Relaxed structures: AgAlSiTe4

In AgAlSiTe4, a fraction x of the Te atoms was replaced by Se. Every composition used one cell of 7 atoms with 4 of these sites, and the atoms and the lattice relaxed.

AgAlSiTe4 (I-4), relaxed in LDA (GPAW):
{"group": "I-4", "cell": {"a": 5.926, "c": 11.349}, "sites": [["Ag", "2a", 0, 0, 0], ["Al", "2d", 0, 0.5, 0.75], ["Si", "2b", 0, 0, 0.5], ["Te", "8g", 0.213, 0.2589, 0.3633]]}

AgAlSiTe4 (I-4), relaxed in r2SCAN+D4 (our DFT code):
{"group": "I-4", "cell": {"a": 6.118, "c": 11.415}, "sites": [["Ag", "2a", 0, 0, 0], ["Al", "2d", 0, 0.5, 0.75], ["Si", "2b", 0, 0, 0.5], ["Te", "8g", 0.2178, 0.2456, 0.3651]]}

AgAlSiTe3Se (P1), relaxed in LDA (GPAW):
7
Lattice="-2.9246 2.9503 5.5714 2.9142 -2.8482 5.5103 2.9594 2.8834 -5.5161" pbc="T T T"
Te 1.695 1.396 -1.49
Ag 5.818 0.055 0.031
Si 3.011 2.874 0.06
Te 1.491 4.177 1.588
Al 2.987 0.124 2.711
Te 1.239 1.572 4.024
Se 1.418 -1.214 6.994

AgAlSiTe2Se2 (C2), relaxed in LDA (GPAW):
{"group": "C2", "cell": {"a": 8.112, "b": 10.703, "c": 5.736, "beta": 133.57}, "sites": [["Ag", "2a", 0, 0.0071, 0], ["Al", "2b", 0, 0.7404, 0.5], ["Se", "4c", 0.2331, 0.6359, 0.0136], ["Si", "2a", 0, 0.5059, 0], ["Te", "4c", 0.2102, 0.3624, 0.4739]]}

AgAlSiTe2Se2 (C2), relaxed in r2SCAN+D4 (our DFT code):
{"group": "C2", "cell": {"a": 8.391, "b": 10.689, "c": 5.891, "beta": 133.2}, "sites": [["Ag", "2a", 0, 0.0067, 0], ["Al", "2b", 0, 0.7409, 0.5], ["Se", "4c", 0.2186, 0.6339, 0.9945], ["Si", "2a", 0, 0.5068, 0], ["Te", "4c", 0.2143, 0.3639, 0.4654]]}

AgAlSiTeSe3 (P1), relaxed in LDA (GPAW):
7
Lattice="-2.8347 2.8232 5.2423 2.8324 -2.9542 5.3125 2.7946 2.9145 -5.3136" pbc="T T T"
Se 1.577 1.502 -1.46
Si 2.75 2.893 -0.062
Se 1.382 4.089 1.336
Al 2.773 -0.12 2.682
Se 1.2 1.292 3.836
Ag -2.798 2.8 5.202
Te 1.472 -1.27 6.794

AgAlSiSe4 (I-4), relaxed in LDA (GPAW):
{"group": "I-4", "cell": {"a": 5.578, "c": 10.279}, "sites": [["Ag", "2a", 0, 0, 0], ["Al", "2d", 0, 0.5, 0.75], ["Se", "8g", 0.2123, 0.2435, 0.3631], ["Si", "2b", 0, 0, 0.5]]}
